Relaxed structures: AlN/In0.125Al0.875N on GaN(0001)

Each layer is strained to the substrate's lattice, and an alloy is one quasirandom cell.

A superlattice of the two layers (Al44In4N48), relaxed in r2SCAN:
96
Lattice="6.364 0 0 -3.182 5.5114 0 0 0 29.8139" pbc="T T T"
N 1.606 0.896 0.627
N 4.758 0.896 0.627
N 3.182 3.672 0.589
N 0 3.672 0.838
Al 0 1.803 1.204
Al 3.182 1.833 1.185
Al -1.61 4.59 1.237
Al 1.61 4.59 1.237
N 0 1.811 3.102
N 3.182 1.836 3.088
N -1.61 4.592 3.122
N 1.61 4.592 3.122
Al 0 3.664 3.623
Al 1.591 0.915 3.657
Al 4.773 0.915 3.657
Al 3.182 3.666 3.672
N 1.594 0.917 5.548
N 4.77 0.917 5.548
N 0 3.669 5.53
N 3.182 3.666 5.558
Al 0 1.836 6.088
Al 3.182 1.831 6.101
Al -1.586 4.588 6.087
Al 1.586 4.588 6.087
N 0 1.837 7.981
N 3.182 1.833 7.991
N -1.588 4.592 7.982
N 1.588 4.592 7.982
Al 1.588 0.917 8.531
Al 4.776 0.917 8.531
Al 0 3.672 8.532
Al 3.182 3.675 8.521
N 1.586 0.921 10.427
N 4.778 0.921 10.427
N 0 3.673 10.426
N 3.182 3.679 10.409
Al 0 1.841 10.988
Al 3.182 1.845 10.953
Al -1.595 4.591 10.964
Al 1.595 4.591 10.964
N 3.182 1.853 12.836
N 0 1.845 12.898
N -1.598 4.591 12.854
N 1.598 4.591 12.854
Al 1.618 0.915 13.394
Al 4.746 0.915 13.394
Al 0 3.705 13.417
Al 3.182 3.672 13.421
N 1.729 0.858 15.269
N 4.635 0.858 15.269
N 3.182 3.67 15.338
N 0 3.828 15.313
In 0 1.823 15.914
Al 3.182 1.831 15.925
Al -1.602 4.618 15.892
Al 1.602 4.618 15.892
N -1.72 4.684 17.791
N 1.72 4.684 17.791
N 3.182 1.84 17.879
N 0 1.704 18.035
Al 3.182 3.696 18.432
Al 1.598 0.909 18.5
Al 4.766 0.909 18.5
In 0 3.725 18.497
N 1.602 0.902 20.417
N 4.762 0.902 20.417
N 3.182 3.678 20.363
N 0 3.674 20.627
Al 0 1.81 21.007
Al 3.182 1.843 20.957
Al -1.614 4.592 21.018
Al 1.614 4.592 21.018
N 3.182 1.853 22.849
N 0 1.822 22.923
N -1.617 4.593 22.9
N 1.617 4.593 22.9
Al 1.617 0.913 23.43
Al 4.747 0.913 23.43
Al 0 3.696 23.415
Al 3.182 3.665 23.47
N 1.731 0.858 25.303
N 4.633 0.858 25.303
N 0 3.824 25.325
N 3.182 3.662 25.377
In 0 1.823 25.941
Al -1.599 4.613 25.917
Al 1.599 4.613 25.917
Al 3.182 1.828 25.964
N -1.72 4.679 27.819
N 1.72 4.679 27.819
N 3.182 1.837 27.912
N 0 1.7 28.065
Al 1.6 0.905 28.529
Al 4.764 0.905 28.529
In 0 3.723 28.525
Al 3.182 3.692 28.465

A superlattice of the two layers (Al45In3N48), relaxed in r2SCAN:
96
Lattice="6.364 0 0 -3.182 5.5114 0 0 0 29.8139" pbc="T T T"
N 0 1.811 0.635
N 3.182 1.835 0.62
N -1.609 4.592 0.653
N 1.609 4.592 0.653
Al 1.591 0.914 1.194
Al 4.773 0.914 1.194
Al 0 3.664 1.158
Al 3.182 3.665 1.208
N 1.594 0.915 3.091
N 4.77 0.915 3.091
N 0 3.667 3.071
N 3.182 3.664 3.099
Al 0 1.834 3.636
Al 3.182 1.831 3.649
Al -1.587 4.586 3.634
Al 1.587 4.586 3.634
N 0 1.833 5.536
N 3.182 1.831 5.545
N -1.589 4.588 5.535
N 1.589 4.588 5.535
Al 1.589 0.912 6.087
Al 4.775 0.912 6.087
Al 0 3.67 6.088
Al 3.182 3.672 6.085
N 1.589 0.914 7.986
N 4.775 0.914 7.986
N 0 3.67 7.986
N 3.182 3.673 7.985
Al 0 1.835 8.539
Al 3.182 1.834 8.527
Al -1.59 4.589 8.539
Al 1.59 4.589 8.539
N 0 1.838 10.439
N 3.182 1.835 10.421
N -1.588 4.589 10.44
N 1.588 4.589 10.44
Al 1.597 0.92 10.98
Al 4.767 0.92 10.98
Al 0 3.672 11.002
Al 3.182 3.666 10.981
N 1.601 0.924 12.873
N 4.763 0.924 12.873
N 0 3.673 12.916
N 3.182 3.663 12.875
Al 0 1.812 13.428
Al -1.612 4.606 13.428
Al 1.612 4.606 13.428
Al 3.182 1.836 13.459
N 0 1.69 15.313
N -1.718 4.669 15.313
N 1.718 4.669 15.313
N 3.182 1.837 15.389
Al 1.578 0.914 15.949
Al 4.786 0.914 15.949
Al 3.182 3.69 15.942
In 0 3.674 15.958
N 1.584 0.921 17.877
N 4.78 0.921 17.877
N 3.182 3.683 17.861
N 0 3.676 18.093
Al 3.182 1.846 18.428
Al 0 1.822 18.511
Al -1.613 4.604 18.49
Al 1.613 4.604 18.49
N 3.182 1.853 20.329
N 0 1.83 20.421
N -1.613 4.602 20.38
N 1.613 4.602 20.38
Al 1.619 0.919 20.926
Al 4.745 0.919 20.926
Al 0 3.706 20.91
Al 3.182 3.672 20.951
N 1.731 0.863 22.802
N 4.633 0.863 22.802
N 0 3.83 22.823
N 3.182 3.667 22.867
In 0 1.829 23.446
Al -1.6 4.617 23.42
Al 1.6 4.617 23.42
Al 3.182 1.834 23.466
N -1.72 4.681 25.326
N 1.72 4.681 25.326
N 3.182 1.84 25.421
N 0 1.702 25.573
Al 1.599 0.907 26.042
Al 4.765 0.907 26.042
In 0 3.726 26.042
Al 3.182 3.695 25.98
N 3.182 3.674 27.925
N 1.605 0.897 27.962
N 4.759 0.897 27.962
N 0 3.672 28.173
Al 0 1.804 28.544
Al 3.182 1.833 28.523
Al -1.609 4.592 28.576
Al 1.609 4.592 28.576
